Relaxed structures from a DFT study of SiIN(C(CH3)(NCH3))(CH3) adsorbed on Co/Si-terminated CoSi(100)

They can include metastable forms and reference structures, such as a clean host or a free molecule. Learned potentials proposed many of the starting structures, and made any amorphous part.

A slab (C4Co48H9IN2Si49), relaxed in rev-vdW-DF2 with the first 48 atoms held:
113
Lattice="12.4992 0 0 -3.1248 9.3744 0 0 0 25" pbc="T T F"
Co 0 2.219 6
Co 6.25 2.219 6
Co 3.125 5.344 6
Co 9.374 5.344 6
Co 0 8.469 6
Co 6.25 8.469 6
Si 0.983 0 6.055
Si 7.232 0 6.055
Si 4.107 3.125 6.055
Si 10.357 3.125 6.055
Si 0.983 6.25 6.055
Si 7.232 6.25 6.055
Si 4.687 0.58 6.874
Si 10.937 0.58 6.874
Co 2.468 1.562 6.929
Co 8.718 1.562 6.929
Si 1.562 3.704 6.874
Si 7.812 3.704 6.874
Co -0.657 4.687 6.929
Co 5.593 4.687 6.929
Si -1.562 6.829 6.874
Si 4.687 6.829 6.874
Co 2.468 7.812 6.929
Co 8.718 7.812 6.929
Co 4.687 2.468 8.21
Co 10.937 2.468 8.21
Co 1.562 5.593 8.21
Co 7.812 5.593 8.21
Co -1.562 8.718 8.21
Co 4.687 8.718 8.21
Si 0.58 1.562 8.264
Si 6.829 1.562 8.264
Si 3.704 4.687 8.264
Si 9.954 4.687 8.264
Si 0.58 7.812 8.264
Si 6.829 7.812 8.264
Co 5.344 0 9.139
Co 11.594 0 9.139
Si 3.125 0.983 9.084
Si 9.374 0.983 9.084
Co 2.219 3.125 9.139
Co 8.469 3.125 9.139
Si 0 4.107 9.084
Si 6.25 4.107 9.084
Co -0.906 6.25 9.139
Co 5.344 6.25 9.139
Si 3.125 7.232 9.084
Si 9.374 7.232 9.084
Co 0.008 2.212 10.437
Co 6.255 2.211 10.419
Co 3.14 5.336 10.422
Co 9.381 5.354 10.417
Co 0.015 8.457 10.417
Co 6.265 8.482 10.429
Si 0.987 -0.001 10.486
Si 4.113 3.118 10.497
Si 10.361 3.117 10.492
Si 0.985 6.248 10.488
Si 7.23 6.27 10.488
Si 4.104 9.373 10.493
Si 4.694 0.557 11.302
Si 10.955 0.586 11.35
Co 2.497 1.522 11.3
Co 8.737 1.55 11.327
Si 1.588 3.682 11.289
Si 7.807 3.7 11.289
Co -0.646 4.658 11.332
Co 5.614 4.656 11.316
Si -1.536 6.822 11.31
Si 4.694 6.805 11.301
Co 2.479 7.777 11.312
Co 8.706 7.846 11.342
Co 4.746 2.48 12.617
Co 1.614 5.597 12.593
Co 7.829 5.628 12.599
Co -1.517 8.72 12.594
Co 4.716 8.705 12.601
Co 11.023 2.494 12.694
Si 9.926 4.734 12.711
Si 0.637 1.503 12.842
Si 6.859 1.549 12.862
Si 3.74 4.663 12.856
Si 0.593 7.756 12.89
Si 6.875 7.794 12.884
Si 9.362 0.856 13.436
Co 2.23 3.052 13.392
Co 8.498 3.081 13.44
Co 5.34 6.188 13.412
Si 9.427 7.206 13.44
Co 2.211 9.308 13.397
Si 3.23 0.927 13.461
Si 0.151 4.026 13.455
Si 6.362 4.071 13.496
Co -0.947 6.135 13.476
Si 3.209 7.175 13.471
Co 8.453 9.361 13.667
Si 10.212 2.769 14.781
H -1.706 8.791 15.275
N 12.024 0.266 15.621
I -1.101 5.221 15.945
C -2.415 8.909 16.1
N 10.369 1.792 16.27
H 9.812 7.896 16.446
C 11.351 0.889 16.569
H 8.64 2.837 16.799
H 1.229 0.063 16.913
C 9.411 2.229 17.297
H 8.906 1.367 17.756
C 11.646 0.636 18.029
H 9.883 2.85 18.075
H 8.756 8.955 18.21
H 0.016 1.232 18.351
H 10.806 0.917 18.669

A slab (C4Co48H9IN2Si49), relaxed in rev-vdW-DF2 with the first 48 atoms held:
113
Lattice="12.4992 0 0 -3.1248 9.3744 0 0 0 25" pbc="T T F"
Co 0 2.219 6
Co 6.25 2.219 6
Co 3.125 5.344 6
Co 9.374 5.344 6
Co 0 8.469 6
Co 6.25 8.469 6
Si 0.983 0 6.055
Si 7.232 0 6.055
Si 4.107 3.125 6.055
Si 10.357 3.125 6.055
Si 0.983 6.25 6.055
Si 7.232 6.25 6.055
Si 4.687 0.58 6.874
Si 10.937 0.58 6.874
Co 2.468 1.562 6.929
Co 8.718 1.562 6.929
Si 1.562 3.704 6.874
Si 7.812 3.704 6.874
Co -0.657 4.687 6.929
Co 5.593 4.687 6.929
Si -1.562 6.829 6.874
Si 4.687 6.829 6.874
Co 2.468 7.812 6.929
Co 8.718 7.812 6.929
Co 4.687 2.468 8.21
Co 10.937 2.468 8.21
Co 1.562 5.593 8.21
Co 7.812 5.593 8.21
Co -1.562 8.718 8.21
Co 4.687 8.718 8.21
Si 0.58 1.562 8.264
Si 6.829 1.562 8.264
Si 3.704 4.687 8.264
Si 9.954 4.687 8.264
Si 0.58 7.812 8.264
Si 6.829 7.812 8.264
Co 5.344 0 9.139
Co 11.594 0 9.139
Si 3.125 0.983 9.084
Si 9.374 0.983 9.084
Co 2.219 3.125 9.139
Co 8.469 3.125 9.139
Si 0 4.107 9.084
Si 6.25 4.107 9.084
Co -0.906 6.25 9.139
Co 5.344 6.25 9.139
Si 3.125 7.232 9.084
Si 9.374 7.232 9.084
Co 0.017 2.219 10.416
Co 6.266 2.221 10.427
Co 3.129 5.34 10.423
Co 9.383 5.352 10.429
Co 0.018 8.462 10.42
Co 6.26 8.471 10.427
Si 0.991 0.002 10.488
Si 7.23 0.001 10.496
Si 4.107 3.122 10.491
Si 10.362 3.139 10.469
Si 0.977 6.242 10.503
Si 7.232 6.26 10.493
Si 10.953 0.545 11.294
Si 4.7 0.565 11.301
Co 2.505 1.533 11.301
Co 8.704 1.577 11.334
Si 1.562 3.689 11.307
Si 7.833 3.692 11.33
Co 5.604 4.667 11.29
Si -1.546 6.831 11.302
Si 4.687 6.817 11.301
Co 2.483 7.781 11.313
Co 8.726 7.808 11.349
Co -0.64 4.65 11.359
Co 10.967 2.408 12.541
Co 4.757 2.493 12.616
Co 1.603 5.608 12.619
Co 7.828 5.591 12.615
Co -1.504 8.748 12.6
Co 4.727 8.72 12.613
Si 0.621 1.547 12.816
Si 3.725 4.681 12.835
Si 9.932 4.724 12.753
Si 6.886 1.56 12.851
Si 0.613 7.795 12.872
Si 6.875 7.768 12.88
Si 9.434 0.852 13.404
Co 2.237 3.06 13.394
Si 6.292 4.096 13.424
Co -0.946 6.222 13.402
Co 5.324 6.205 13.415
Co 2.225 9.334 13.397
Si 3.233 0.943 13.471
Si 3.205 7.188 13.48
Si 9.468 7.221 13.504
Co 8.461 9.314 13.507
Si 0.157 4.09 13.608
Co 8.615 2.976 13.699
Si 10.775 3.205 14.712
H 6.745 1.529 15.585
N 8.148 3.088 15.643
I 11.587 0.855 15.976
H 6.039 3.103 15.986
C 6.925 2.46 16.143
N 10.155 4.089 16.141
C 8.882 3.768 16.5
H -0.483 4.938 16.526
C -1.475 4.894 16.994
H -1.847 5.928 17.078
H 6.997 2.202 17.209
H 7.293 4.239 17.883
C 8.386 4.196 17.853
H -1.364 4.462 18.001
H 8.774 5.193 18.098
H 8.733 3.505 18.639

A slab (C4Co48H9IN2Si49), relaxed in rev-vdW-DF2 with the first 48 atoms held:
113
Lattice="12.4992 0 0 -3.1248 9.3744 0 0 0 25" pbc="T T F"
Co 0 2.219 6
Co 6.25 2.219 6
Co 3.125 5.344 6
Co 9.374 5.344 6
Co 0 8.469 6
Co 6.25 8.469 6
Si 0.983 0 6.055
Si 7.232 0 6.055
Si 4.107 3.125 6.055
Si 10.357 3.125 6.055
Si 0.983 6.25 6.055
Si 7.232 6.25 6.055
Si 4.687 0.58 6.874
Si 10.937 0.58 6.874
Co 2.468 1.562 6.929
Co 8.718 1.562 6.929
Si 1.562 3.704 6.874
Si 7.812 3.704 6.874
Co -0.657 4.687 6.929
Co 5.593 4.687 6.929
Si -1.562 6.829 6.874
Si 4.687 6.829 6.874
Co 2.468 7.812 6.929
Co 8.718 7.812 6.929
Co 4.687 2.468 8.21
Co 10.937 2.468 8.21
Co 1.562 5.593 8.21
Co 7.812 5.593 8.21
Co -1.562 8.718 8.21
Co 4.687 8.718 8.21
Si 0.58 1.562 8.264
Si 6.829 1.562 8.264
Si 3.704 4.687 8.264
Si 9.954 4.687 8.264
Si 0.58 7.812 8.264
Si 6.829 7.812 8.264
Co 5.344 0 9.139
Co 11.594 0 9.139
Si 3.125 0.983 9.084
Si 9.374 0.983 9.084
Co 2.219 3.125 9.139
Co 8.469 3.125 9.139
Si 0 4.107 9.084
Si 6.25 4.107 9.084
Co -0.906 6.25 9.139
Co 5.344 6.25 9.139
Si 3.125 7.232 9.084
Si 9.374 7.232 9.084
Co 0.01 2.21 10.426
Co 6.261 2.224 10.429
Co 3.134 5.342 10.427
Co 9.389 5.336 10.422
Co 0.015 8.467 10.43
Co 6.26 8.474 10.428
Si 7.239 0.01 10.486
Si 4.108 3.124 10.49
Si 10.355 3.114 10.498
Si 0.978 6.25 10.489
Si 7.238 6.251 10.476
Si -2.137 9.372 10.5
Si 4.701 0.575 11.318
Si 10.946 0.562 11.296
Co 2.499 1.528 11.325
Si 1.566 3.674 11.304
Si 7.836 3.704 11.31
Co -0.646 4.647 11.315
Co 5.588 4.698 11.322
Si -1.55 6.812 11.301
Si 4.705 6.827 11.298
Co 2.475 7.821 11.31
Co 8.744 7.775 11.298
Co 8.724 1.543 11.364
Co 4.726 2.483 12.624
Co 10.973 2.46 12.619
Co 1.569 5.581 12.6
Co 7.843 5.623 12.594
Co -1.497 8.731 12.619
Co 4.765 8.707 12.648
Si 6.841 1.583 12.775
Si 3.717 4.637 12.822
Si 9.965 4.651 12.831
Si 6.866 7.783 12.825
Si 0.61 1.54 12.858
Si 0.61 7.799 12.879
Co 2.208 3.055 13.426
Si 6.305 4.095 13.418
Co -0.923 6.183 13.402
Si 3.115 7.092 13.353
Co 8.485 9.305 13.373
Si 3.235 0.941 13.509
Co 8.44 3.052 13.508
Si 0.073 4.04 13.482
Co 5.275 6.194 13.526
Si 9.476 7.179 13.456
Co 2.301 9.303 13.517
Si 9.484 0.937 13.573
Si 4.137 8.952 14.814
N 8.453 2.996 15.448
N 8.949 0.711 15.457
H 8.394 5.086 15.552
H 7.23 8.514 15.63
C 8.554 1.896 16.132
I 4.945 6.55 16.114
C 8.172 4.228 16.197
C 6.876 9.366 16.227
H 10.847 0.677 16.399
H 7.106 4.287 16.474
H 8.784 4.292 17.109
H 6.499 8.984 17.184
C 8.252 1.792 17.601
H 7.938 0.771 17.854
H 7.442 2.479 17.878
H 9.13 2.04 18.22

A slab (C4Co48H9IN2Si49), relaxed in rev-vdW-DF2 with the first 48 atoms held:
113
Lattice="12.4992 0 0 -3.1248 9.3744 0 0 0 25" pbc="T T F"
Co 0 2.219 6
Co 6.25 2.219 6
Co 3.125 5.344 6
Co 9.374 5.344 6
Co 0 8.469 6
Co 6.25 8.469 6
Si 0.983 0 6.055
Si 7.232 0 6.055
Si 4.107 3.125 6.055
Si 10.357 3.125 6.055
Si 0.983 6.25 6.055
Si 7.232 6.25 6.055
Si 4.687 0.58 6.874
Si 10.937 0.58 6.874
Co 2.468 1.562 6.929
Co 8.718 1.562 6.929
Si 1.562 3.704 6.874
Si 7.812 3.704 6.874
Co -0.657 4.687 6.929
Co 5.593 4.687 6.929
Si -1.562 6.829 6.874
Si 4.687 6.829 6.874
Co 2.468 7.812 6.929
Co 8.718 7.812 6.929
Co 4.687 2.468 8.21
Co 10.937 2.468 8.21
Co 1.562 5.593 8.21
Co 7.812 5.593 8.21
Co -1.562 8.718 8.21
Co 4.687 8.718 8.21
Si 0.58 1.562 8.264
Si 6.829 1.562 8.264
Si 3.704 4.687 8.264
Si 9.954 4.687 8.264
Si 0.58 7.812 8.264
Si 6.829 7.812 8.264
Co 5.344 0 9.139
Co 11.594 0 9.139
Si 3.125 0.983 9.084
Si 9.374 0.983 9.084
Co 2.219 3.125 9.139
Co 8.469 3.125 9.139
Si 0 4.107 9.084
Si 6.25 4.107 9.084
Co -0.906 6.25 9.139
Co 5.344 6.25 9.139
Si 3.125 7.232 9.084
Si 9.374 7.232 9.084
Co 0.009 2.21 10.421
Co 6.257 2.229 10.43
Co 3.141 5.348 10.431
Co 9.386 5.341 10.42
Co 0.006 8.463 10.415
Co 6.254 8.462 10.435
Si 7.236 0.003 10.501
Si 4.108 3.136 10.497
Si 10.351 3.113 10.5
Si 0.981 6.244 10.487
Si 7.234 6.253 10.492
Si -2.139 9.372 10.49
Si 4.692 0.575 11.299
Si 10.935 0.559 11.301
Co 2.491 1.528 11.312
Co 8.723 1.53 11.327
Si 1.567 3.677 11.299
Si 7.82 3.716 11.289
Co -0.646 4.644 11.311
Co 5.597 4.7 11.347
Si -1.547 6.809 11.295
Si 4.706 6.842 11.322
Co 2.483 7.803 11.304
Co 8.746 7.781 11.308
Co 10.965 2.447 12.611
Co 4.707 2.49 12.619
Co 1.583 5.575 12.599
Co 7.865 5.628 12.613
Co -1.492 8.729 12.603
Co 4.788 8.774 12.704
Si 0.611 1.537 12.823
Si 6.821 1.617 12.781
Si 0.606 7.788 12.84
Si 6.878 7.792 12.837
Si 3.734 4.64 12.853
Si 9.994 4.655 12.866
Co 2.207 3.052 13.418
Co 8.442 3.099 13.372
Co -0.899 6.183 13.392
Si 3.126 7.108 13.381
Co 2.247 9.286 13.443
Co 8.521 9.285 13.389
Si 3.23 0.932 13.49
Si 0.075 4.033 13.472
Si 6.341 4.1 13.484
Co 5.288 6.219 13.525
Si 9.498 7.17 13.456
Si 9.499 0.93 13.619
Si 3.961 9.108 14.799
H 8.434 9.318 15.325
N 9.704 0.918 15.537
H 11.687 1.67 15.853
C 11.089 0.751 15.958
N 7.485 1.035 16.029
I 5.212 6.969 16.068
H 5.442 1.398 16.202
C 8.757 1.272 16.396
C 6.368 1.68 16.721
H 6.463 2.777 16.675
H 11.154 0.36 16.984
C 9.048 1.94 17.703
H 8.54 2.917 17.734
H 6.298 1.36 17.773
H 10.119 2.112 17.844
H 8.66 1.346 18.545

A slab (C4Co48H9IN2Si49), relaxed in rev-vdW-DF2 with the first 48 atoms held:
113
Lattice="12.4992 0 0 -3.1248 9.3744 0 0 0 25" pbc="T T F"
Co 0 2.219 6
Co 6.25 2.219 6
Co 3.125 5.344 6
Co 9.374 5.344 6
Co 0 8.469 6
Co 6.25 8.469 6
Si 0.983 0 6.055
Si 7.232 0 6.055
Si 4.107 3.125 6.055
Si 10.357 3.125 6.055
Si 0.983 6.25 6.055
Si 7.232 6.25 6.055
Si 4.687 0.58 6.874
Si 10.937 0.58 6.874
Co 2.468 1.562 6.929
Co 8.718 1.562 6.929
Si 1.562 3.704 6.874
Si 7.812 3.704 6.874
Co -0.657 4.687 6.929
Co 5.593 4.687 6.929
Si -1.562 6.829 6.874
Si 4.687 6.829 6.874
Co 2.468 7.812 6.929
Co 8.718 7.812 6.929
Co 4.687 2.468 8.21
Co 10.937 2.468 8.21
Co 1.562 5.593 8.21
Co 7.812 5.593 8.21
Co -1.562 8.718 8.21
Co 4.687 8.718 8.21
Si 0.58 1.562 8.264
Si 6.829 1.562 8.264
Si 3.704 4.687 8.264
Si 9.954 4.687 8.264
Si 0.58 7.812 8.264
Si 6.829 7.812 8.264
Co 5.344 0 9.139
Co 11.594 0 9.139
Si 3.125 0.983 9.084
Si 9.374 0.983 9.084
Co 2.219 3.125 9.139
Co 8.469 3.125 9.139
Si 0 4.107 9.084
Si 6.25 4.107 9.084
Co -0.906 6.25 9.139
Co 5.344 6.25 9.139
Si 3.125 7.232 9.084
Si 9.374 7.232 9.084
Co -0.001 2.211 10.415
Co 6.253 2.217 10.442
Co 9.392 5.335 10.415
Co 3.132 5.354 10.428
Co 0.02 8.473 10.432
Co 6.258 8.456 10.424
Si 4.115 3.13 10.5
Si 10.357 3.12 10.494
Si 7.228 6.244 10.482
Si 0.985 6.263 10.497
Si -2.144 9.368 10.481
Si 4.109 9.37 10.494
Si 4.705 0.597 11.33
Si 10.939 0.56 11.3
Co 2.483 1.544 11.297
Co 8.746 1.522 11.297
Si 1.562 3.699 11.291
Si 7.824 3.676 11.295
Co -0.632 4.653 11.313
Si -1.555 6.802 11.297
Si 4.709 6.826 11.323
Co 8.727 7.778 11.302
Co 5.61 4.663 11.357
Co 2.473 7.829 11.35
Co 10.987 2.48 12.612
Co 1.588 5.623 12.624
Co 7.851 5.585 12.562
Co -1.539 8.706 12.591
Co 4.731 8.743 12.621
Co 4.795 2.545 12.713
Si 3.687 4.735 12.725
Si 0.588 1.529 12.821
Si 6.896 1.523 12.847
Si 9.981 4.669 12.833
Si 6.845 7.775 12.849
Si 0.613 7.774 12.861
Si 3.126 0.858 13.386
Co 2.235 3.017 13.412
Co 8.487 3.063 13.389
Co -0.913 6.179 13.414
Co 8.453 9.304 13.403
Si 9.472 0.937 13.476
Si 0.108 4.051 13.48
Co 5.315 6.186 13.495
Si 3.201 7.229 13.492
Si 9.458 7.173 13.451
Co 2.169 9.358 13.539
Si 6.403 4.035 13.6
Si 3.962 2.821 14.788
N 6.062 5.082 15.19
H 8.148 5.214 15.348
N 4.009 4.237 15.949
C 4.901 5.24 15.9
C 7.269 5.587 15.887
H 7.321 6.686 15.898
I 5.265 0.826 16.084
H 2.13 5.205 16.243
H 5.357 7.267 16.467
H 2.196 3.487 16.68
C 2.762 4.428 16.705
C 4.734 6.432 16.803
H 3.692 6.774 16.811
H 7.287 5.196 16.918
H 2.977 4.69 17.75
H 5.011 6.173 17.841
